Relaxed point defects in In2Si2O7 (C2/m)

Each is one defect in a periodic cell, named by the atoms that it adds and removes. Nearby atoms may have rearranged, and its site needn't be the most stable one. Unless it was free, the lattice is the bulk crystal's, which may come from another functional.

One O vacancy (In16O55Si16), relaxed in r2SCAN:
87
Lattice="4.5513 0 9.1903 6.6508 8.6335 0.0055 -17.8529 0 -9.2012" pbc="T T T"
Si -13.478 4.325 -7.312
Si -13.303 0.047 -6.525
Si -9.962 4.336 -6.482
O -16.03 0.123 -6.02
O -12.68 4.336 -5.896
O -6.964 7.318 -5.66
O -13.581 1.372 -5.619
O -10.265 2.984 -5.614
O -10.272 5.682 -5.617
In -8.94 7.025 -4.684
In -8.936 1.655 -4.613
In -12.255 2.668 -4.602
In -5.633 5.99 -4.604
O -10.927 1.352 -3.599
O -7.599 2.985 -3.608
O -7.638 5.673 -3.622
O -4.297 7.293 -3.592
O -5.142 4.338 -3.299
O -1.856 8.631 -3.284
Si -11.241 0.011 -2.723
Si -7.904 4.33 -2.723
O 0.536 8.536 -2.37
O -12.796 -0.001 -2.308
O -9.447 4.247 -2.254
O -2.775 4.335 -2.264
Si -4.338 4.342 -1.884
Si -0.996 8.596 -1.908
O -10.419 0.028 -1.318
O -7.071 4.346 -1.324
O 2.872 8.632 -1.303
O -0.395 4.194 -1.238
O -7.866 1.346 -1.057
O -1.361 1.348 -1.024
O -4.635 2.99 -1.008
O 1.994 5.627 -0.986
O -4.651 5.681 -0.996
O -8.018 7.287 -1.042
O -1.33 7.294 -0.983
O -11.266 2.92 -0.93
In -9.773 1.695 -0.148
In -3.299 1.659 -0.008
In -6.575 2.7 -0.009
In -0.014 5.902 -0.008
In -6.663 6.018 -0.018
In -3.334 7.006 0.005
In 3.302 6.972 -0.001
In 0.092 2.418 0.234
O -5.367 7.45 0.892
O -5.299 1.34 0.996
O -2.001 2.949 1.049
O -8.57 2.989 0.994
O -2.011 5.659 0.997
O 4.647 5.67 1.006
O 1.307 7.276 0.991
O -9.567 0.097 1.246
O 0.438 4.292 1.325
O -6.196 4.365 1.285
O 3.761 8.618 1.311
Si 0.899 0.13 1.819
Si -2.297 4.314 1.886
Si 1.023 8.624 1.872
O -7.198 0.017 2.244
O -3.851 4.339 2.312
O 2.813 4.267 2.299
O 6.082 8.456 2.434
Si 1.254 4.323 2.722
Si 4.508 8.585 2.752
O -1.493 4.332 3.302
O 1.808 8.619 3.298
O -2.396 1.318 3.609
O 0.93 2.975 3.588
O 0.954 5.661 3.603
O 4.184 7.242 3.629
In 2.274 1.69 4.588
In -1.063 2.667 4.6
In 5.591 5.978 4.634
In 2.263 6.947 4.643
O 0.274 1.352 5.596
O 3.611 2.975 5.597
O 6.971 7.288 5.573
O 3.64 5.654 5.685
O 2.704 0.012 5.856
O 6.055 4.287 5.927
Si 3.348 4.282 6.548
Si 6.654 8.623 6.46
Si 3.489 0.008 7.286
Si 6.839 4.268 7.351
